Relaxed structures from a DFT study of the ligand transfer O* + BBr3 → O-BBr2* + Br*, which hands Br to a top Mo atom (originally bonded to 6 O) on bare α-MoO3(010)

They can include metastable forms and reference structures, such as a clean host or a free molecule. Learned potentials proposed many of the starting structures, and made any amorphous part.

A slab (BBr3Mo18O54), relaxed in r2SCAN+rVV10 with the first 27 atoms held:
76
Lattice="11.0355 0 0 0 11.7096 0 0 0 22.5" pbc="T T F"
O 2.753 3.767 6
O 6.432 3.767 6
O 10.111 3.767 6
O 2.753 7.671 6
O 6.432 7.671 6
O 10.111 7.671 6
O 2.753 11.574 6
O 6.432 11.574 6
O 10.111 11.574 6
Mo 2.754 3.602 7.657
Mo 6.432 3.602 7.657
Mo 10.111 3.602 7.657
Mo 2.754 7.505 7.657
Mo 6.432 7.505 7.657
Mo 10.111 7.505 7.657
Mo 2.754 11.409 7.657
Mo 6.432 11.409 7.657
Mo 10.111 11.409 7.657
O 2.754 1.868 7.876
O 6.432 1.868 7.876
O 10.111 1.868 7.876
O 2.754 5.771 7.876
O 6.432 5.771 7.876
O 10.111 5.771 7.876
O 2.754 9.674 7.876
O 6.432 9.674 7.876
O 10.111 9.674 7.876
O 0.914 3.886 8.178
O 4.592 3.896 8.172
O 8.273 3.896 8.172
O 0.914 7.805 8.174
O 4.592 7.804 8.175
O 8.272 7.804 8.174
O 4.581 11.693 8.16
O 8.283 11.693 8.16
O 0.914 0.002 8.269
O 2.747 3.889 10.034
O 6.432 3.881 10.037
O 10.117 3.888 10.034
O 2.761 7.796 10.038
O 6.432 7.802 10.029
O 10.102 7.796 10.041
O 6.432 11.706 10
O 2.754 11.69 10.062
O 10.111 11.69 10.061
O 0.915 1.993 10.336
O 4.576 2.013 10.269
O 8.289 2.013 10.267
O 0.914 5.927 10.261
O 4.594 5.912 10.308
O 8.27 5.912 10.312
O 0.914 9.81 10.342
O 4.596 9.835 10.341
O 8.268 9.835 10.341
Mo 0.915 0.263 10.479
Mo 4.613 0.285 10.572
Mo 8.252 0.284 10.572
Mo 0.914 4.204 10.551
Mo 4.593 4.177 10.559
Mo 8.271 4.176 10.559
Mo 0.914 8.068 10.568
Mo 4.594 8.09 10.567
Mo 8.269 8.09 10.57
O 0.914 0.059 12.215
O 4.718 0.209 12.228
O 8.147 0.21 12.227
O 4.593 4.023 12.216
O 8.271 4.02 12.216
O 0.914 4.08 12.21
O 0.916 7.861 12.216
O 4.617 7.918 12.221
O 8.243 7.92 12.224
B 0.912 11.303 13.63
Br 2.57 10.194 13.817
Br 10.293 10.187 13.81
Br 0.905 1.231 14.737

A slab (BBr3Mo18O54), relaxed in r2SCAN+rVV10 with the first 27 atoms held:
76
Lattice="11.0355 0 0 0 11.7096 0 0 0 22.5" pbc="T T F"
O 2.753 3.767 6
O 6.432 3.767 6
O 10.111 3.767 6
O 2.753 7.671 6
O 6.432 7.671 6
O 10.111 7.671 6
O 2.753 11.574 6
O 6.432 11.574 6
O 10.111 11.574 6
Mo 2.754 3.602 7.657
Mo 6.432 3.602 7.657
Mo 10.111 3.602 7.657
Mo 2.754 7.505 7.657
Mo 6.432 7.505 7.657
Mo 10.111 7.505 7.657
Mo 2.754 11.409 7.657
Mo 6.432 11.409 7.657
Mo 10.111 11.409 7.657
O 2.754 1.868 7.876
O 6.432 1.868 7.876
O 10.111 1.868 7.876
O 2.754 5.771 7.876
O 6.432 5.771 7.876
O 10.111 5.771 7.876
O 2.754 9.674 7.876
O 6.432 9.674 7.876
O 10.111 9.674 7.876
O 0.915 3.886 8.177
O 4.591 3.894 8.176
O 8.271 3.894 8.175
O 0.916 7.807 8.172
O 4.591 7.803 8.179
O 8.27 7.802 8.171
O 4.584 11.695 8.16
O 8.284 11.697 8.164
O 0.915 0.005 8.258
O 6.432 3.881 10.044
O 10.113 3.886 10.028
O 6.433 7.794 10.035
O 10.1 7.795 10.018
O 2.759 11.688 10.047
O 6.437 11.705 10
O 2.744 3.889 10.056
O 2.755 7.796 10.061
O 10.114 11.69 10.06
O 0.912 5.936 10.243
O 0.918 1.993 10.334
O 4.58 2.015 10.296
O 8.282 2.008 10.303
O 4.592 5.911 10.307
O 8.271 5.915 10.309
O 0.907 9.812 10.333
O 4.599 9.826 10.329
O 8.27 9.83 10.309
Mo 0.92 0.266 10.48
Mo 4.615 0.281 10.571
Mo 8.259 0.275 10.571
Mo 0.907 4.215 10.552
Mo 4.591 4.178 10.574
Mo 8.269 4.18 10.562
Mo 0.904 8.072 10.565
Mo 4.593 8.087 10.573
Mo 8.269 8.09 10.558
O 1.005 0.088 12.214
O 8.191 0.142 12.226
O 4.735 0.164 12.221
O 4.607 4.044 12.231
O 8.277 4.032 12.219
O 0.859 4.124 12.21
O 0.842 7.877 12.214
O 4.621 7.923 12.228
O 8.276 7.941 12.215
B 1.392 0.036 13.656
Br 2.568 10.134 13.826
Br 2.365 1.75 13.981
Br 10.704 11.58 14.623

A slab (BBr3Mo18O54), relaxed in r2SCAN+rVV10 with the first 27 atoms held:
76
Lattice="11.0355 0 0 0 11.7096 0 0 0 22.5" pbc="T T F"
O 2.753 3.767 6
O 6.432 3.767 6
O 10.111 3.767 6
O 2.753 7.671 6
O 6.432 7.671 6
O 10.111 7.671 6
O 2.753 11.574 6
O 6.432 11.574 6
O 10.111 11.574 6
Mo 2.754 3.602 7.657
Mo 6.432 3.602 7.657
Mo 10.111 3.602 7.657
Mo 2.754 7.505 7.657
Mo 6.432 7.505 7.657
Mo 10.111 7.505 7.657
Mo 2.754 11.409 7.657
Mo 6.432 11.409 7.657
Mo 10.111 11.409 7.657
O 2.754 1.868 7.876
O 6.432 1.868 7.876
O 10.111 1.868 7.876
O 2.754 5.771 7.876
O 6.432 5.771 7.876
O 10.111 5.771 7.876
O 2.754 9.674 7.876
O 6.432 9.674 7.876
O 10.111 9.674 7.876
O 8.284 11.696 8.149
O 4.594 0.002 8.158
O 0.91 3.89 8.188
O 4.59 3.897 8.176
O 8.271 3.893 8.207
O 0.912 7.791 8.182
O 4.595 7.791 8.182
O 8.271 7.801 8.195
O 0.908 11.707 8.201
O 2.786 11.702 9.917
O 10.084 3.838 10.046
O 6.436 3.909 10.021
O 2.744 7.761 10.046
O 10.098 7.826 10.034
O 6.428 11.706 9.986
O 2.742 3.918 10.061
O 6.453 7.824 10.054
O 10.116 11.683 10.145
O 8.146 1.875 10.304
O 4.593 2.055 10.31
O 0.858 5.903 10.308
O 4.61 5.92 10.299
O 0.926 9.812 10.289
O 4.571 9.799 10.263
O 0.943 2.007 10.352
O 8.288 5.955 10.367
O 8.289 9.903 10.36
Mo 4.656 0.301 10.475
Mo 8.26 4.224 10.527
Mo 1.015 0.266 10.56
Mo 0.898 4.17 10.574
Mo 4.588 4.183 10.569
Mo 0.917 8.082 10.554
Mo 4.591 8.083 10.558
Mo 8.276 8.146 10.56
Mo 8.359 0.261 10.824
O 4.567 0.068 12.129
O 1.317 0.035 12.181
O 0.896 4.047 12.235
O 8.238 3.984 12.177
O 4.601 4.064 12.23
O 0.905 7.944 12.215
O 4.586 7.962 12.22
O 8.296 7.974 12.215
O 7.292 11.477 12.306
Br 9.669 1.113 12.788
B 6.773 11.617 13.542
Br 6.397 1.64 14.255
Br 6.448 10.035 14.553

A slab (BBr3Mo18O54), relaxed in r2SCAN+rVV10 with the first 27 atoms held:
76
Lattice="11.0355 0 0 0 11.7096 0 0 0 22.5" pbc="T T F"
O 2.753 3.767 6
O 6.432 3.767 6
O 10.111 3.767 6
O 2.753 7.671 6
O 6.432 7.671 6
O 10.111 7.671 6
O 2.753 11.574 6
O 6.432 11.574 6
O 10.111 11.574 6
Mo 2.754 3.602 7.657
Mo 6.432 3.602 7.657
Mo 10.111 3.602 7.657
Mo 2.754 7.505 7.657
Mo 6.432 7.505 7.657
Mo 10.111 7.505 7.657
Mo 2.754 11.409 7.657
Mo 6.432 11.409 7.657
Mo 10.111 11.409 7.657
O 2.754 1.868 7.876
O 6.432 1.868 7.876
O 10.111 1.868 7.876
O 2.754 5.771 7.876
O 6.432 5.771 7.876
O 10.111 5.771 7.876
O 2.754 9.674 7.876
O 6.432 9.674 7.876
O 10.111 9.674 7.876
O 4.58 11.696 8.149
O 8.27 0.002 8.158
O 0.919 3.89 8.189
O 4.593 3.894 8.209
O 8.274 3.896 8.174
O 0.917 7.792 8.182
O 4.592 7.802 8.194
O 8.27 7.792 8.18
O 0.921 11.707 8.201
O 10.078 11.703 9.916
O 2.78 3.839 10.042
O 6.429 3.909 10.018
O 2.767 7.827 10.036
O 6.411 7.825 10.045
O 10.119 7.762 10.045
O 6.436 11.707 9.986
O 10.122 3.919 10.059
O 2.748 11.683 10.146
O 4.718 1.875 10.304
O 0.886 2.008 10.35
O 8.272 2.056 10.31
O 0.97 5.905 10.303
O 8.254 5.92 10.295
O 0.903 9.813 10.29
O 8.293 9.8 10.262
O 4.577 5.956 10.363
O 4.576 9.904 10.36
Mo 8.208 0.302 10.475
Mo 4.605 4.225 10.521
Mo 0.813 0.267 10.56
Mo 0.93 4.171 10.569
Mo 8.276 4.184 10.567
Mo 0.911 8.082 10.554
Mo 4.589 8.147 10.557
Mo 8.273 8.083 10.554
Mo 4.504 0.262 10.825
O 8.297 0.068 12.129
O 0.511 0.037 12.181
O 0.933 4.048 12.23
O 4.625 3.983 12.172
O 8.262 4.067 12.228
O 0.921 7.943 12.215
O 4.576 7.973 12.212
O 8.273 7.96 12.216
O 5.571 11.477 12.307
Br 3.195 1.117 12.788
B 6.091 11.618 13.542
Br 6.468 1.642 14.253
Br 6.418 10.037 14.554

A slab (BBr3Mo18O54), relaxed in r2SCAN+rVV10 with the first 27 atoms held:
76
Lattice="11.0355 0 0 0 11.7096 0 0 0 22.5" pbc="T T F"
O 2.753 3.767 6
O 6.432 3.767 6
O 10.111 3.767 6
O 2.753 7.671 6
O 6.432 7.671 6
O 10.111 7.671 6
O 2.753 11.574 6
O 6.432 11.574 6
O 10.111 11.574 6
Mo 2.754 3.602 7.657
Mo 6.432 3.602 7.657
Mo 10.111 3.602 7.657
Mo 2.754 7.505 7.657
Mo 6.432 7.505 7.657
Mo 10.111 7.505 7.657
Mo 2.754 11.409 7.657
Mo 6.432 11.409 7.657
Mo 10.111 11.409 7.657
O 2.754 1.868 7.876
O 6.432 1.868 7.876
O 10.111 1.868 7.876
O 2.754 5.771 7.876
O 6.432 5.771 7.876
O 10.111 5.771 7.876
O 2.754 9.674 7.876
O 6.432 9.674 7.876
O 10.111 9.674 7.876
O 4.594 0.002 8.157
O 0.91 3.89 8.187
O 4.591 3.897 8.176
O 8.271 3.894 8.208
O 0.912 7.791 8.181
O 4.595 7.791 8.181
O 8.271 7.801 8.195
O 0.908 11.707 8.199
O 8.284 11.697 8.156
O 2.785 11.703 9.915
O 10.085 3.838 10.045
O 6.435 3.909 10.021
O 2.744 7.762 10.047
O 10.099 7.825 10.034
O 6.427 11.706 9.982
O 2.742 3.918 10.061
O 6.452 7.823 10.057
O 10.117 11.682 10.137
O 8.146 1.878 10.298
O 4.593 2.054 10.311
O 0.86 5.903 10.308
O 4.609 5.92 10.3
O 0.925 9.813 10.289
O 4.571 9.799 10.261
O 0.944 2.006 10.353
O 8.288 5.954 10.367
O 8.288 9.9 10.359
Mo 4.654 0.301 10.474
Mo 8.26 4.222 10.524
Mo 1.014 0.266 10.562
Mo 0.899 4.17 10.574
Mo 4.588 4.184 10.569
Mo 0.916 8.082 10.555
Mo 4.59 8.083 10.559
Mo 8.276 8.144 10.561
Mo 8.357 0.261 10.811
O 4.567 0.065 12.128
O 1.328 0.031 12.18
O 0.897 4.047 12.235
O 8.239 3.981 12.175
O 4.601 4.064 12.23
O 0.904 7.944 12.216
O 4.585 7.965 12.222
O 8.298 7.973 12.216
O 7.294 11.486 12.298
Br 9.677 1.111 12.776
B 6.783 11.63 13.537
Br 6.399 1.655 14.24
Br 6.473 10.052 14.558

A slab (BBr3Mo18O54), relaxed in r2SCAN+rVV10 with the first 27 atoms held:
76
Lattice="11.0355 0 0 0 11.7096 0 0 0 22.5" pbc="T T F"
O 2.753 3.767 6
O 6.432 3.767 6
O 10.111 3.767 6
O 2.753 7.671 6
O 6.432 7.671 6
O 10.111 7.671 6
O 2.753 11.574 6
O 6.432 11.574 6
O 10.111 11.574 6
Mo 2.754 3.602 7.657
Mo 6.432 3.602 7.657
Mo 10.111 3.602 7.657
Mo 2.754 7.505 7.657
Mo 6.432 7.505 7.657
Mo 10.111 7.505 7.657
Mo 2.754 11.409 7.657
Mo 6.432 11.409 7.657
Mo 10.111 11.409 7.657
O 2.754 1.868 7.876
O 6.432 1.868 7.876
O 10.111 1.868 7.876
O 2.754 5.771 7.876
O 6.432 5.771 7.876
O 10.111 5.771 7.876
O 2.754 9.674 7.876
O 6.432 9.674 7.876
O 10.111 9.674 7.876
O 8.272 0.002 8.158
O 0.914 3.893 8.208
O 4.588 3.89 8.188
O 8.269 3.896 8.175
O 0.914 7.801 8.195
O 4.591 7.791 8.181
O 8.273 7.791 8.181
O 0.927 11.697 8.155
O 4.586 11.707 8.2
O 6.464 11.704 9.915
O 2.728 3.838 10.045
O 10.113 3.909 10.022
O 2.742 7.825 10.035
O 6.422 7.761 10.046
O 10.106 11.706 9.983
O 6.421 3.918 10.066
O 10.131 7.823 10.054
O 2.76 11.682 10.139
O 0.79 1.877 10.301
O 8.271 2.055 10.314
O 4.538 5.903 10.308
O 8.288 5.92 10.3
O 4.604 9.812 10.289
O 8.25 9.799 10.259
O 4.622 2.007 10.354
O 0.931 5.954 10.366
O 0.931 9.901 10.358
Mo 8.333 0.301 10.474
Mo 0.903 4.223 10.525
Mo 4.693 0.266 10.562
Mo 4.577 4.17 10.576
Mo 8.267 4.184 10.572
Mo 0.919 8.144 10.56
Mo 4.595 8.082 10.555
Mo 8.269 8.083 10.557
Mo 1.001 0.26 10.814
O 8.245 0.063 12.128
O 5.004 0.031 12.18
O 0.883 3.982 12.176
O 4.57 4.048 12.237
O 8.283 4.067 12.233
O 4.585 7.945 12.216
O 0.937 7.973 12.215
O 8.265 7.965 12.22
O 10.972 11.483 12.3
Br 2.318 1.11 12.779
B 10.459 11.631 13.538
Br 10.075 1.658 14.235
Br 10.147 10.056 14.563
